Relaxed surfaces of CuNiC4N4 (Cmcm)

Miller indices refer to the conventional cell with roughly a = 9.8 Å, b = 9.8 Å, c = 6.3 Å. A slab's termination, or an adsorbate's site, needn't be the most stable one. Unless it was free, the lattice is the bulk crystal's, which may come from another functional.

A (101) slab (80 C, 20 Cu, 80 N and 20 Ni atoms), relaxed in r2SCAN+rVV10:
200
Lattice="15.1444 0 0 -2.2975 14.9692 0 0 0 27.4663" pbc="T T F"
N 10.941 2.315 7.395
N 4.672 3.83 7.397
N 2.22 9.8 7.395
N 11.096 11.315 7.397
C 11.732 1.584 7.827
C 5.517 3.162 7.829
C 3.011 9.068 7.827
C 11.941 10.647 7.829
C 5.558 0.687 8.542
C 14.186 1.922 8.537
N -0.228 2.829 8.458
N 11.196 7.312 8.466
C 11.981 8.172 8.542
C 5.465 9.406 8.537
N 6.195 10.313 8.458
N 2.475 14.797 8.466
Ni 12.973 0.487 8.637
Ni 6.791 2.104 8.64
C 7.97 3.571 8.594
N 8.67 4.504 8.594
N 2.166 5.75 8.592
C 2.981 6.584 8.591
Ni 4.252 7.972 8.637
Ni 13.214 9.589 8.639
C -0.751 11.056 8.594
N -0.051 11.989 8.594
N 8.589 13.235 8.592
C 9.404 14.068 8.591
Cu 1.157 4.13 8.713
Cu 10.118 5.746 8.717
Cu 7.581 11.615 8.713
Cu 1.397 13.231 8.717
C 8.044 1.065 9.548
C 5.467 6.886 9.542
C -0.677 8.549 9.548
C 11.891 14.371 9.542
N 2.288 3.092 9.807
N 11.312 4.777 9.807
N 8.711 10.577 9.807
N 2.591 12.261 9.807
N 8.797 0.436 10.163
N 6.199 6.231 10.157
N 0.076 7.92 10.163
N 12.622 13.715 10.157
C 3.065 2.421 10.335
C 12.091 4.103 10.329
C 9.488 9.906 10.335
C 3.37 11.587 10.329
Cu 7.452 5.137 11.148
Cu -1.269 12.622 11.147
N 11.333 0.817 11.179
Ni 4.278 1.373 11.2
C 12.109 1.678 11.182
C 5.463 2.766 11.186
Ni 13.31 3.059 11.191
N 6.199 3.662 11.17
C -0.655 4.462 11.179
N 0.08 5.36 11.161
N 8.724 6.61 11.165
Cu 1.342 6.841 11.154
C 9.495 7.477 11.185
N 2.612 8.301 11.179
Ni 10.701 8.857 11.2
C 3.388 9.163 11.182
C 11.886 10.25 11.186
Ni 4.589 10.543 11.191
N 12.622 11.146 11.17
C 5.768 11.947 11.179
N 6.503 12.845 11.161
N 0.003 14.094 11.165
Cu 7.765 14.326 11.154
C 0.774 14.962 11.185
C 5.468 0.335 12.112
C 14.51 2.037 12.109
C 11.892 7.819 12.112
C 5.789 9.522 12.109
N 8.701 4.06 12.171
N 2.591 5.764 12.176
N -0.02 11.545 12.171
N 9.015 13.249 12.176
N 0.112 1.401 12.72
N 12.631 7.168 12.716
N 6.536 8.886 12.72
N 3.91 14.653 12.716
C 9.444 3.409 12.774
C 3.343 5.121 12.778
C 0.723 10.893 12.774
C 9.767 12.605 12.778
N 8.693 0.11 13.733
Cu 1.328 0.352 13.737
C 9.446 0.992 13.733
N 2.591 1.825 13.743
Ni 10.638 2.38 13.732
C 3.346 2.705 13.737
C 11.831 3.766 13.729
Ni 4.538 4.091 13.734
N 12.586 4.645 13.723
C 5.731 5.479 13.734
Cu 13.849 6.119 13.729
N 6.484 6.361 13.733
N -0.028 7.595 13.733
Cu 7.751 7.836 13.737
C 0.725 8.476 13.733
N 9.014 9.31 13.743
Ni 1.918 9.865 13.732
C 9.77 10.189 13.737
C 3.11 11.251 13.729
Ni 10.962 11.575 13.734
N 3.865 12.13 13.723
C 12.154 12.964 13.734
Cu 5.128 13.604 13.729
N 12.908 13.845 13.733
C 11.834 1.35 14.688
C 5.733 3.062 14.693
N -0.08 5.069 14.746
C 3.113 8.835 14.689
C 12.156 10.547 14.693
N 6.344 12.554 14.746
N 8.969 6.787 14.75
N 0.248 14.272 14.75
N 12.585 0.707 15.29
N 6.476 2.411 15.296
N 3.864 8.191 15.29
N 12.9 9.895 15.296
C 0.667 4.434 15.357
C 9.709 6.136 15.354
C 7.09 11.918 15.357
C 0.988 13.621 15.354
N -0.047 1.111 16.305
Cu 7.725 1.334 16.319
C 0.688 2.008 16.287
N 8.978 2.809 16.297
Ni 1.867 3.412 16.276
C 9.714 3.705 16.281
C 3.067 4.792 16.284
Ni 10.899 5.098 16.266
N 3.843 5.654 16.287
C 12.106 6.478 16.281
Cu 5.114 7.114 16.312
N 12.877 7.345 16.301
N 6.376 8.595 16.305
Cu -0.996 8.818 16.319
C 7.111 9.493 16.287
N 0.257 10.294 16.297
Ni 8.291 10.897 16.276
C 0.993 11.19 16.281
C 9.491 12.277 16.284
Ni 2.178 12.583 16.266
N 10.267 13.139 16.287
C 3.385 13.963 16.281
Cu 11.538 14.599 16.312
N 4.156 14.83 16.301
C 3.086 2.368 17.137
C 12.112 4.05 17.131
C 9.509 9.853 17.137
C 3.391 11.534 17.131
N 8.978 0.24 17.309
N 6.38 6.035 17.303
N 0.257 7.725 17.309
N 12.803 13.52 17.303
N 3.865 1.694 17.66
N 12.889 3.378 17.659
N 10.288 9.179 17.66
N 4.168 10.863 17.659
C 7.133 5.406 17.919
C 0.989 7.069 17.924
C -1.588 12.891 17.919
C 7.412 14.554 17.924
Cu 5.059 0.725 18.749
Cu 11.482 8.209 18.749
Cu 14.02 2.341 18.754
Ni 8.386 4.366 18.827
Ni 2.204 5.984 18.83
Cu 5.299 9.825 18.754
Ni -0.335 11.851 18.827
Ni 8.628 13.468 18.83
N 13.011 0.721 18.875
N 6.507 1.967 18.873
C 7.207 2.9 18.873
C 0.991 4.549 18.929
C 9.619 5.784 18.924
C 3.475 7.372 18.875
N 4.29 8.205 18.875
N 12.931 9.451 18.873
C -1.514 10.384 18.873
C 7.414 12.034 18.929
C 0.898 13.268 18.924
C 9.899 14.856 18.875
N 0.261 3.642 19.008
N 10.404 6.643 19.001
N 6.684 11.127 19.008
N 1.683 14.128 19.001
C 9.66 3.308 19.638
C 3.445 4.887 19.639
C 0.939 10.793 19.638
C 9.869 12.372 19.639
N 10.505 2.641 20.069
N 4.236 4.156 20.071
N 1.784 10.125 20.07
N 10.66 11.641 20.071

A (101) slab (80 C, 20 Cu, 80 N and 20 Ni atoms), relaxed in r2SCAN+rVV10:
200
Lattice="15.1444 0 0 -2.2975 14.9692 0 0 0 30.02" pbc="T T F"
N 11.333 4.91 7.132
N 2.612 12.395 7.132
C 12.051 4.23 7.738
C 3.33 11.714 7.738
N 11.157 0.955 8.578
C 11.953 1.806 8.632
N -0.058 5.596 8.648
N 2.436 8.44 8.578
C 3.232 9.29 8.632
N 6.365 13.08 8.648
Ni 13.21 3.194 8.721
C 14.393 4.657 8.664
Ni 4.489 10.679 8.721
C 5.672 12.142 8.664
Cu 1.369 6.871 8.813
Cu 7.793 14.356 8.813
C 14.428 2.144 9.672
N 2.623 5.786 9.722
C 5.707 9.629 9.672
N 9.046 13.271 9.722
N 8.384 4.143 9.956
N -0.337 11.628 9.956
N 0.045 1.494 10.252
C 3.395 5.113 10.259
N 6.469 8.979 10.253
C 9.818 12.597 10.259
C 9.245 3.49 10.377
C 0.524 10.975 10.377
N 8.474 0.205 11.064
C 9.279 1.05 11.117
N 2.655 1.788 11.073
C 3.414 2.663 11.099
C 11.697 3.904 11.119
N 12.412 4.825 11.081
N -0.247 7.69 11.064
C 0.558 8.534 11.117
N 9.078 9.272 11.073
C 9.837 10.148 11.099
C 2.976 11.388 11.119
N 3.692 12.31 11.081
Cu 1.303 0.396 11.233
Ni 10.538 2.439 11.167
Ni 4.584 4.083 11.176
C 5.735 5.516 11.246
Cu 13.86 6.072 11.207
Cu 7.727 7.88 11.233
Ni 1.817 9.923 11.166
Ni 11.008 11.567 11.176
C 12.159 13.001 11.246
Cu 5.139 13.557 11.207
N 6.407 6.456 11.341
N 12.831 13.941 11.342
C 11.783 1.388 12.083
C 5.764 3.079 12.139
C 3.062 8.873 12.083
C 12.187 10.564 12.14
N -0.049 5.019 12.193
N 6.374 12.504 12.193
N 8.959 6.821 12.278
N 0.238 14.305 12.277
N 12.54 0.752 12.685
N 3.819 8.237 12.685
N 6.483 2.447 12.787
C 0.717 4.384 12.782
N 12.906 9.932 12.787
C 7.141 11.869 12.781
C 9.711 6.158 12.855
C 0.99 13.643 12.855
N -0.085 1.152 13.744
Cu 7.718 1.372 13.749
C 0.702 2.004 13.733
N 9.005 2.825 13.735
Ni 1.912 3.38 13.72
C 3.087 4.784 13.712
N 3.813 5.687 13.71
Cu 5.079 7.156 13.69
N 12.877 7.376 13.721
N 6.338 8.637 13.744
Cu -1.003 8.857 13.749
C 7.125 9.489 13.733
N 0.284 10.309 13.736
Ni 8.336 10.864 13.72
C 9.51 12.268 13.712
N 10.237 13.172 13.71
C 3.397 13.984 13.75
Cu 11.503 14.641 13.69
N 4.156 14.86 13.721
C 9.743 3.719 13.759
Ni 10.922 5.114 13.776
C 12.118 6.499 13.75
C 1.022 11.204 13.758
Ni 2.201 12.599 13.775
N 8.944 0.302 14.737
C 3.095 2.366 14.673
C 12.136 4.079 14.7
N 6.316 6.082 14.729
N 0.223 7.787 14.737
C 9.519 9.851 14.673
C 3.414 11.564 14.7
N 12.739 13.566 14.729
N 3.838 1.725 15.283
N 12.89 3.43 15.291
C 7.07 5.433 15.319
C 0.966 7.146 15.347
N 10.262 9.21 15.283
N 4.169 10.915 15.291
C -1.651 12.918 15.32
C 7.389 14.63 15.347
Ni 8.283 4.398 16.244
Ni -0.438 11.883 16.245
C 12.08 0.023 16.287
Cu 5.064 0.655 16.271
N 12.867 0.875 16.276
N 6.329 2.136 16.299
Cu 14.126 2.356 16.33
C 7.088 3.013 16.27
N 0.248 3.825 16.31
C 0.974 4.728 16.307
C 9.463 5.793 16.261
Ni 2.149 6.132 16.3
N 10.201 6.687 16.285
C 3.359 7.508 16.287
Cu 11.487 8.14 16.271
N 4.146 8.36 16.276
N 12.752 9.621 16.299
Cu 5.405 9.84 16.33
C 13.511 10.497 16.27
N 6.671 11.309 16.31
C 7.398 12.213 16.308
C 0.742 13.277 16.262
Ni 8.572 13.617 16.3
N 1.48 14.172 16.284
C 9.495 3.354 17.165
C 3.344 5.128 17.238
N 12.723 7.065 17.233
C 0.774 10.839 17.165
C 9.767 12.612 17.239
N 4.002 14.549 17.233
N 0.242 1.275 17.335
N 6.666 8.76 17.335
N 10.246 2.691 17.742
N 1.525 10.176 17.743
N 4.111 4.493 17.827
N 10.534 11.978 17.827
C 0.999 0.639 17.937
C 13.442 6.433 17.881
C 7.422 8.124 17.937
C 4.721 13.918 17.88
N 12.798 3.056 18.679
N 4.078 10.541 18.678
Cu 11.479 1.632 18.787
Cu 5.346 3.44 18.813
C 13.47 3.996 18.774
Ni -0.523 5.429 18.844
Cu 2.758 9.116 18.787
Cu 11.769 10.924 18.813
C 4.749 11.481 18.774
Ni 5.9 12.914 18.844
N 10.128 0.24 18.947
C 3.503 0.978 18.903
N 6.793 4.687 18.939
C 7.508 5.608 18.901
C 0.647 6.849 18.921
Ni 8.668 7.074 18.853
N 1.407 7.724 18.947
C 9.926 8.462 18.903
N 13.216 12.171 18.939
C -1.213 13.093 18.901
C 7.071 14.334 18.921
Ni -0.053 14.558 18.853
N 4.308 1.822 18.956
N 10.732 9.307 18.956
C 9.96 6.022 19.643
C 1.239 13.506 19.643
N 12.737 0.533 19.767
C 0.667 4.399 19.761
N 4.016 8.018 19.768
C 7.09 11.884 19.761
N 10.821 5.369 20.064
N 2.1 12.853 20.064
N 1.438 3.726 20.298
C 4.778 7.368 20.348
N 7.862 11.211 20.298
C 11.201 14.852 20.348
Cu 2.692 2.641 21.207
Cu 9.115 10.126 21.207
Ni 5.995 6.318 21.299
Ni 12.419 13.802 21.299
C 0.829 0.222 21.388
N 1.625 1.072 21.442
N 4.119 3.917 21.372
C 4.813 4.855 21.356
C 7.253 7.706 21.388
N 8.049 8.557 21.442
N 10.543 11.401 21.372
C 11.236 12.339 21.356
C 7.155 5.282 22.282
C -1.566 12.767 22.282
N 7.873 4.602 22.888
N -0.849 12.087 22.888

A (132) slab (48 C, 12 Cu, 48 N and 12 Ni atoms, net moment 1 μB), relaxed in r2SCAN+rVV10 with the first 68 atoms held:
120
Lattice="9.1745 0 0 -3.9533 14.6194 0 0 0 30.3093" pbc="T T F"
C 7.883 4.344 11.593
Cu 3.495 4.981 11.567
C 1.852 0.011 11.687
N -0.675 5.289 11.845
N 4.521 6.545 11.989
C 1.994 11.822 12.148
C 5.138 7.49 12.242
Cu 0.351 6.853 12.268
C 7.888 1.879 12.393
N -1.477 14.017 12.449
Ni 6.116 8.987 12.643
N 1.376 8.418 12.689
N 4.536 3.955 12.839
C 1.996 9.36 12.945
C -2.077 10.48 13.048
N 8.511 1.265 13.154
N -1.457 11.422 13.304
Ni 2.978 10.853 13.35
N 1.397 5.823 13.544
C 5.16 3.342 13.6
Cu -0.432 12.987 13.725
C -2.074 8.018 13.845
C 3.956 12.35 13.751
N 4.573 13.295 14.004
N 0.594 14.551 14.148
C 2.021 5.209 14.306
Cu 0.378 0.24 14.426
C 5.165 0.877 14.4
N -1.45 7.403 14.607
C 3.961 9.885 14.551
N 1.403 1.804 14.847
Ni 6.143 2.374 14.801
N 0.61 11.961 14.997
C 2.023 2.747 15.103
C 7.125 3.867 15.206
N 4.584 9.271 15.312
Ni 3.005 4.24 15.508
N 7.745 4.809 15.462
N -2.53 13.829 15.703
C 1.233 11.348 15.759
C 3.983 5.737 15.909
Cu -0.405 6.374 15.884
C 7.127 1.404 16.003
N 4.6 6.682 16.162
N 0.621 7.938 16.306
C -1.906 13.215 16.464
Cu 5.626 8.246 16.584
C 1.238 8.883 16.558
C 3.988 3.272 16.709
N 7.751 0.79 16.765
N -2.523 9.81 17.005
Ni 2.216 10.38 16.959
N 0.637 5.348 17.156
C -1.903 10.753 17.261
C 3.198 11.873 17.364
N 4.611 2.658 17.47
N 3.818 12.815 17.621
Ni -0.921 12.246 17.667
C 1.26 4.734 17.917
N 6.672 7.216 17.861
Cu 4.843 14.38 18.042
C 0.057 13.743 18.067
C 3.201 9.41 18.161
N 4.627 0.068 18.32
N 0.648 1.324 18.464
C 7.295 6.602 18.622
Cu 5.653 1.632 18.742
C 1.265 2.269 18.717
N 4.986 10.794 7.287
C 5.928 10.28 7.77
N 5.879 6.899 8.133
C 6.389 7.901 8.417
Ni -2.004 9.5 8.862
Cu 4.536 11.568 9.013
N 7.983 2.69 9.131
C -1.243 11.134 9.289
N -0.811 12.183 9.547
C -0.316 2.07 9.596
N 4.529 13.333 9.611
N 4.722 4.522 9.907
C 5.126 14.242 10.015
C -1.033 8.534 10.085
C 5.652 3.905 10.225
Cu 0.243 13.522 10.289
N 5.04 0.555 10.478
Ni 0.844 1.073 10.577
N 4.585 10.505 10.577
C 5.766 1.42 10.735
N -0.524 7.867 10.884
C 1.744 2.627 10.989
Ni 6.896 2.851 11.111
N 2.23 3.657 11.204
C 5.165 9.924 11.4
N 1.325 12.468 11.456
N 3.869 8.765 18.853
C 0.029 11.308 18.909
N 6.918 2.956 19.105
Ni 2.252 3.763 19.198
C 7.403 3.987 19.321
N -3.456 13.366 19.425
C 3.382 5.193 19.574
Ni -0.87 5.54 19.733
N 0.609 10.728 19.733
N 4.107 6.059 19.831
Cu 4.952 7.711 20.02
C 3.496 2.708 20.084
C -2.947 12.699 20.225
C 0.069 6.991 20.294
N 4.426 2.091 20.403
C 0.289 4.543 20.714
N 0.666 7.9 20.698
N 6.006 9.05 20.762
C 6.438 10.098 21.021
N 1.164 3.924 21.178
Cu 0.658 9.665 21.296
Ni -1.976 11.732 21.448
C -1.194 13.331 21.892
N -0.684 14.334 22.176
C -0.734 10.953 22.54
N 0.208 10.438 23.022

A (312) slab (48 C, 12 Cu, 48 N and 12 Ni atoms, net moment 0.4 μB), relaxed in r2SCAN+rVV10 with the first 60 atoms held:
120
Lattice="9.1745 0 0 3.846 14.6479 0 0 0 29.3315" pbc="T T F"
N 11.617 12.373 11.492
C 7.861 10.396 11.593
Ni 6.143 2.762 11.676
N 8.484 9.452 11.846
N 4.521 7.789 11.863
C 7.127 1.27 12.076
C 2.023 2.885 12.14
N 7.751 0.325 12.33
Cu 9.526 7.874 12.269
C 7.856 12.859 12.399
C 5.138 8.403 12.624
N 10.571 6.289 12.694
Cu 12.643 13.389 12.754
C 7.125 3.729 12.884
C 2.021 5.344 12.948
N 4.51 11.811 13.178
N 8.473 13.474 13.16
Ni 3.005 3.853 13.348
C 5.133 10.866 13.431
N 10.551 8.89 13.532
N 7.745 4.34 13.646
C 3.988 2.363 13.747
Ni 6.116 9.377 13.83
N 4.611 1.419 14
N 4.494 14.404 14.017
C 7.1 7.885 14.23
C 11.171 9.5 14.294
Cu 9.499 14.488 14.423
N 7.724 6.94 14.483
C 3.983 4.826 14.553
C 1.265 0.37 14.778
N 10.544 12.904 14.848
Cu 8.77 5.356 14.908
C 7.098 10.344 15.038
C 11.168 11.959 15.101
N 9.811 3.777 15.331
N 4.6 5.44 15.314
Ni 2.978 10.467 15.501
C 1.26 2.833 15.585
N 6.678 0.856 15.686
N 7.718 10.954 15.8
C 3.961 8.978 15.901
Ni 2.243 1.344 15.984
N 9.796 6.37 16.171
N 4.584 8.033 16.154
C 7.298 1.467 16.448
C 7.074 14.5 16.384
Cu 5.626 6.455 16.577
N 7.697 13.555 16.637
C 3.956 11.441 16.707
C 10.413 6.985 16.932
N 6.672 4.871 17.002
Cu 8.743 11.97 17.062
C 3.225 2.311 17.191
C 7.295 3.926 17.255
N 9.784 10.392 17.485
N 4.573 12.055 17.468
Ni 8.28 2.434 17.655
C 10.408 9.448 17.739
N 6.651 7.471 17.84
N 5.809 3.249 6.959
C 6.411 4.009 7.594
N 8.461 8.709 7.899
C 5.909 6.287 8.475
N 4.858 6.778 8.543
C 9.11 9.468 8.488
Ni 7.301 5.123 8.757
N 8.394 12.888 8.82
C 8.352 3.648 9.06
C 9.083 11.987 9.061
N 8.863 2.622 9.235
Cu 7.308 14.27 9.433
N 5.012 10.183 9.533
Ni 10.124 10.57 9.562
N 4.352 1.206 9.867
N 2.557 8.087 9.942
C 11.135 9.073 9.853
Cu 0.642 1.255 10.01
C 8.1 6.206 10.078
C 5.772 10.821 10.133
N 5.31 14.246 10.156
Cu 3.973 6.904 10.281
C 5.093 1.812 10.521
C 5.886 13.306 10.589
C 11.093 11.663 10.741
N 4.611 5.196 10.87
N 8.555 6.834 10.938
C 5.21 4.26 11.203
Ni 6.851 11.871 11.196
N 1.4 2.195 11.454
N 3.848 3.001 17.877
C 9.213 0.936 18.128
Ni 2.243 7.973 18.136
N 9.713 13.01 18.393
N 0.637 0 18.461
C 7.176 8.181 18.591
C 3.208 6.539 18.742
C 9.33 3.384 18.811
Cu 5.121 12.94 19.051
N 3.784 5.598 19.176
C 3.322 9.023 19.199
Cu 4.606 3.941 19.321
C 10.168 13.638 19.253
N 6.537 11.757 19.389
N 10.071 3.99 19.464
C 7.134 10.771 19.478
Ni 8.145 9.274 19.769
N 4.082 9.661 19.799
Cu 1.786 5.574 19.898
N 5.559 2.575 20.096
C 6.071 1.548 20.272
C 9.185 7.857 20.271
N 9.875 6.956 20.512
Ni 7.121 0.073 20.575
C 9.159 10.376 20.844
N 4.237 13.066 20.789
C 12.36 13.557 20.856
N 9.808 11.135 21.433
C 8.012 1.187 21.738
N 8.614 1.947 22.372

A (312) slab (80 C, 20 Cu, 80 N and 20 Ni atoms, net moment 3.9 μB), relaxed in r2SCAN+rVV10 with the first 60 atoms held:
200
Lattice="9.1745 0 0 3.846 14.6479 0 0 0 37.9473" pbc="T T F"
N 7.718 10.954 15.8
C 3.961 8.978 15.901
Ni 2.243 1.344 15.984
N 9.796 6.37 16.171
N 4.584 8.033 16.154
C 7.298 1.467 16.448
C 7.074 14.5 16.384
Cu 5.626 6.455 16.577
N 7.697 13.555 16.637
C 3.956 11.441 16.707
C 10.413 6.985 16.932
N 6.672 4.871 17.002
Cu 8.743 11.97 17.062
C 3.225 2.311 17.191
C 7.295 3.926 17.255
N 9.784 10.392 17.485
N 4.573 12.055 17.468
Ni 8.28 2.434 17.655
C 10.408 9.448 17.739
N 6.651 7.471 17.84
N 3.845 2.921 17.954
C 9.263 0.945 18.055
Ni 2.216 7.958 18.138
N 0.712 0 18.308
N 9.769 12.985 18.325
C 3.201 6.466 18.538
C 7.271 8.081 18.602
Cu 5.599 13.07 18.731
N 3.824 5.521 18.791
C 9.258 3.407 18.861
C 10.386 13.6 19.086
Cu 4.87 3.937 19.216
N 6.645 11.486 19.156
C 3.198 8.925 19.345
C 7.269 10.54 19.409
N 5.912 2.359 19.639
N 9.875 4.022 19.622
Ni 8.253 9.049 19.809
C 6.535 1.414 19.893
N 6.624 14.086 19.994
N 3.818 9.536 20.108
C 9.236 7.559 20.209
Ni 11.364 14.573 20.292
N 5.896 4.952 20.479
N 9.859 6.615 20.462
C 12.348 13.081 20.692
C 3.398 0.048 20.756
Cu 1.726 5.037 20.885
N 3.798 12.136 20.945
C 9.231 10.022 21.015
C 6.513 5.566 21.24
N 2.772 3.452 21.31
Cu 4.843 10.552 21.37
C 8.5 0.892 21.499
C 3.396 2.507 21.563
N 5.885 8.973 21.793
N 9.848 10.637 21.776
Ni 4.38 1.015 21.963
C 6.508 8.029 22.046
N 2.752 6.053 22.148
N 5.644 3.169 7.108
C 6.284 3.94 7.692
N 8.425 8.679 7.868
C 9.079 9.426 8.467
C 5.836 6.242 8.604
Ni 7.239 5.071 8.785
N 4.808 6.758 8.766
N 8.387 12.866 8.88
C 8.331 3.628 9.075
C 9.07 11.951 9.079
N 8.886 2.631 9.287
Cu 7.292 14.239 9.497
Ni 10.095 10.513 9.557
N 4.932 10.081 9.659
N 4.356 1.176 9.897
C 11.084 9.017 9.902
C 8.096 6.167 10.044
Cu 0.647 1.266 10.09
N 2.494 8.037 10.09
C 5.687 10.758 10.221
N 5.299 14.243 10.197
C 5.128 1.804 10.491
Cu 3.915 6.876 10.488
C 5.835 13.277 10.626
C 11.085 11.578 10.736
N 8.582 6.803 10.88
N 4.597 5.173 11.02
C 5.254 4.243 11.234
Ni 6.775 11.836 11.243
N 11.636 12.259 11.492
N 1.392 2.153 11.58
Ni 6.248 2.759 11.577
C 7.8 10.353 11.594
N 8.487 9.433 11.762
C 7.213 1.241 11.94
N 7.794 0.272 12.207
N 4.321 7.684 12.174
Cu 9.537 7.85 12.194
C 2.024 2.845 12.258
C 7.807 12.863 12.4
N 10.504 6.257 12.748
C 7.261 3.725 12.765
C 5.003 8.343 12.835
Cu 12.625 13.342 12.751
C 1.998 5.338 12.98
N 8.448 13.485 13.138
N 4.516 11.804 13.22
Ni 3.026 3.869 13.375
N 10.529 8.891 13.505
C 5.105 10.845 13.497
N 7.843 4.34 13.553
C 4.04 2.395 13.75
Ni 6.069 9.35 13.916
N 4.671 1.446 13.966
N 4.463 14.403 14.02
C 7.085 7.865 14.259
C 11.15 9.49 14.277
Cu 9.51 14.494 14.395
C 4.009 4.857 14.546
N 7.724 6.922 14.475
C 1.249 0.367 14.774
N 10.546 12.901 14.809
Cu 8.805 5.359 14.868
C 7.1 10.332 15.049
C 11.16 11.955 15.082
N 9.809 3.776 15.348
N 4.622 5.459 15.318
Ni 2.969 10.463 15.495
C 1.261 2.832 15.592
N 6.688 0.848 15.683
N 9.109 1.511 22.264
C 9.208 14.175 22.355
Ni 7.5 6.544 22.453
N 5.848 11.548 22.63
N 9.835 13.231 22.599
C 8.484 5.052 22.865
C 3.37 6.675 22.899
N 9.098 4.106 23.138
Cu 10.839 11.648 23.079
C 5.375 1.992 23.173
C 6.461 12.15 23.401
N 2.746 10.085 23.472
Cu 0.96 2.513 23.553
C 8.494 7.517 23.67
C 3.384 9.142 23.688
N 6.007 2.603 23.927
N 1.953 0.913 23.982
Ni 4.4 7.657 24.032
C 6.43 14.612 24.197
C 5.364 6.162 24.45
N 9.114 8.116 24.443
N 11.801 12.667 24.394
Ni 7.443 13.138 24.573
N 5.953 5.202 24.727
N 2.021 3.522 24.809
C 8.471 11.669 24.968
C 5.466 8.664 25.112
Cu 7.018 3.665 25.197
N 9.14 10.75 25.199
C 12.383 13.282 25.182
C 2.662 4.144 25.547
N 8.003 2.087 25.74
C 8.445 14.162 25.69
Cu 10.107 9.157 25.753
N 6.148 9.323 25.773
C 8.585 1.118 26.007
N 11.157 7.574 26.185
N 5.231 0.206 26.368
C 2.669 6.654 26.353
Ni 4.222 14.247 26.37
N 8.008 4.748 26.455
Ni 3.694 5.171 26.704
C 5.216 12.764 26.714
N 5.873 11.833 26.927
N 11.062 10.204 27.067
C 8.559 5.429 27.211
C 4.634 3.73 27.321
C 1.495 0.555 27.456
Cu 6.554 10.131 27.459
C 4.782 6.248 27.727
N 5.17 2.764 27.751
Cu 5.976 1.093 27.857
N 7.975 8.97 27.857
C 11.548 10.839 27.903
C 8.559 7.99 28.045
N 2.267 1.183 28.05
N 5.537 6.926 28.289
Ni 9.549 6.494 28.391
Cu 3.177 2.768 28.451
N 10.758 14.376 28.66
C 1.399 5.056 28.869
C 11.313 13.379 28.873
N 2.083 4.141 29.068
N 5.661 10.248 29.181
Ni 3.23 11.936 29.162
C 4.633 10.765 29.344
C 10.565 7.581 29.48
N 11.219 8.328 30.079
C 4.185 13.067 30.256
N 4.825 13.837 30.839
